Relaxed crystal structures

Fe5O8 (C2/m), relaxed in r2SCAN+U:
{"group": "C2/m", "cell": {"a": 10.346, "b": 5.842, "c": 5.81, "beta": 125.69}, "sites": [["Fe", "2b", 0, 0.5, 0], ["Fe", "4e", 0.25, 0.25, 0], ["Fe", "4i", 0.1186, 0, 0.3501], ["O", "4i", 0.248, 0, 0.7536], ["O", "4i", 0.2436, 0, 0.2203], ["O", "8j", 0.9883, 0.2657, 0.2124]]}

Fe31O48 (R3), relaxed in r2SCAN+U:
{"group": "R3", "cell": {"a": 10.076, "c": 27.581}, "sites": [["Fe", "3a", 0, 0, 0.078], ["Fe", "3a", 0, 0, 0.3202], ["Fe", "3a", 0, 0, 0.4274], ["Fe", "3a", 0, 0, 0.5722], ["Fe", "3a", 0, 0, 0.6777], ["Fe", "3a", 0, 0, 0.8212], ["Fe", "3a", 0, 0, 0.9254], ["Fe", "9b", 0.4986, -0.0023, 0.0714], ["Fe", "9b", 0.5007, -0.0018, 0.1755], ["Fe", "9b", 0.4984, 0.002, 0.3217], ["Fe", "9b", 0.4999, -0.0023, 0.4257], ["Fe", "9b", 0.4977, 0.0004, 0.5715], ["Fe", "9b", 0.5005, -0.0023, 0.6771], ["Fe", "9b", 0.489, 0.9845, 0.8209], ["Fe", "9b", 0.505, 0.0008, 0.9245], ["O", "9b", 0.1613, 0.0019, 0.1202], ["O", "9b", 0.6536, -0.0012, 0.1242], ["O", "9b", 0.1527, 0.4994, 0.1245], ["O", "9b", 0.6508, 0.4981, 0.1234], ["O", "9b", 0.1593, 0.009, 0.623], ["O", "9b", 0.6538, -0.001, 0.6248], ["O", "9b", 0.1514, 0.5007, 0.6234], ["O", "9b", 0.6577, 0.5039, 0.6228], ["O", "9b", 0.8484, 0.0011, 0.3736], ["O", "9b", 0.3442, -0.0032, 0.3723], ["O", "9b", 0.8476, 0.4983, 0.3736], ["O", "9b", 0.3467, 0.5002, 0.3735], ["O", "9b", 0.847, 0.0003, 0.8738], ["O", "9b", 0.3463, -0.0004, 0.8734], ["O", "9b", 0.844, 0.4976, 0.8755], ["O", "9b", 0.358, 0.4887, 0.8785]]}

Fe13O20 (I41/a), relaxed in r2SCAN+U:
{"group": "I4_1/a", "origin": 2, "cell": {"a": 13.199, "c": 8.368}, "sites": [["Fe", "4a", 0, 0.25, 0.125], ["Fe", "16f", 0.1, 0.0476, 0.3806], ["Fe", "16f", 0.1494, 0.4437, 0.237], ["Fe", "16f", 0.106, 0.2961, 0.492], ["O", "16f", 0.095, 0.3089, 0.2611], ["O", "16f", 0.9902, 0.9959, 0.268], ["O", "16f", 0.2019, 0.0878, 0.241], ["O", "16f", 0.1547, 0.941, 0.5101], ["O", "16f", 0.0489, 0.1571, 0.509]]}

Fe11O17 (C2/c), relaxed in r2SCAN+U:
{"group": "C2/c", "cell": {"a": 41.846, "b": 5.036, "c": 5.418, "beta": 96.81}, "sites": [["Fe", "4c", 0.25, 0.25, 0], ["Fe", "8f", 0.3033, 0.2541, 0.7038], ["Fe", "8f", 0.3406, 0.2458, 0.1905], ["Fe", "8f", 0.3919, 0.2508, 0.8572], ["Fe", "8f", 0.4297, 0.7503, 0.8407], ["Fe", "8f", 0.4812, 0.7501, 0.5083], ["O", "8f", 0.2628, 0.0844, 0.7188], ["O", "8f", 0.2939, 0.601, 0.5479], ["O", "8f", 0.3231, 0.0584, 0.4546], ["O", "8f", 0.3486, 0.5957, 0.3421], ["O", "8f", 0.3839, 0.9025, 0.7059], ["O", "8f", 0.4107, 0.5554, 0.0987], ["O", "8f", 0.4381, 0.0979, 0.992], ["O", "8f", 0.4727, 0.4026, 0.3566], ["O", "4e", 0, 0.4446, 0.25]]}

Fe13O20 (P21/c), relaxed in r2SCAN:
{"group": "P2_1/c", "cell": {"a": 24.313, "b": 4.999, "c": 5.401, "beta": 91.79}, "sites": [["Fe", "2a", 0, 0, 0], ["Fe", "4e", 0.0902, 0.0065, 0.3553], ["Fe", "4e", 0.1537, 0.9944, 0.9071], ["Fe", "4e", 0.2405, 0.0016, 0.3003], ["Fe", "4e", 0.305, 0.5008, 0.3559], ["Fe", "4e", 0.3922, 0.4998, 0.7482], ["Fe", "4e", 0.4564, 0.5003, 0.3038], ["O", "4e", 0.0217, 0.8362, 0.2921], ["O", "4e", 0.0735, 0.351, 0.4973], ["O", "4e", 0.1237, 0.8105, 0.6251], ["O", "4e", 0.1674, 0.3448, 0.7674], ["O", "4e", 0.2267, 0.6538, 0.4402], ["O", "4e", 0.2727, 0.3072, 0.0785], ["O", "4e", 0.3195, 0.8468, 0.216], ["O", "4e", 0.3777, 0.1536, 0.8883], ["O", "4e", 0.4243, 0.6926, 0.0259], ["O", "4e", 0.4709, 0.1538, 0.1637]]}

Fe13O20 (P21/c), relaxed in r2SCAN+U:
{"group": "P2_1/c", "cell": {"a": 24.477, "b": 5.038, "c": 5.422, "beta": 91.42}, "sites": [["Fe", "2a", 0, 0, 0], ["Fe", "4e", 0.0905, 0.0041, 0.3551], ["Fe", "4e", 0.1537, 0.9958, 0.9094], ["Fe", "4e", 0.241, 0.0009, 0.2995], ["Fe", "4e", 0.305, 0.5004, 0.3577], ["Fe", "4e", 0.3925, 0.5, 0.7472], ["Fe", "4e", 0.4563, 0.5002, 0.3054], ["O", "4e", 0.0218, 0.8343, 0.295], ["O", "4e", 0.0745, 0.351, 0.5006], ["O", "4e", 0.124, 0.8084, 0.6261], ["O", "4e", 0.1674, 0.3457, 0.7668], ["O", "4e", 0.2272, 0.6525, 0.442], ["O", "4e", 0.2729, 0.3055, 0.0788], ["O", "4e", 0.3193, 0.8479, 0.2158], ["O", "4e", 0.3781, 0.1525, 0.8895], ["O", "4e", 0.4244, 0.6946, 0.0263], ["O", "4e", 0.4706, 0.1527, 0.1629]]}
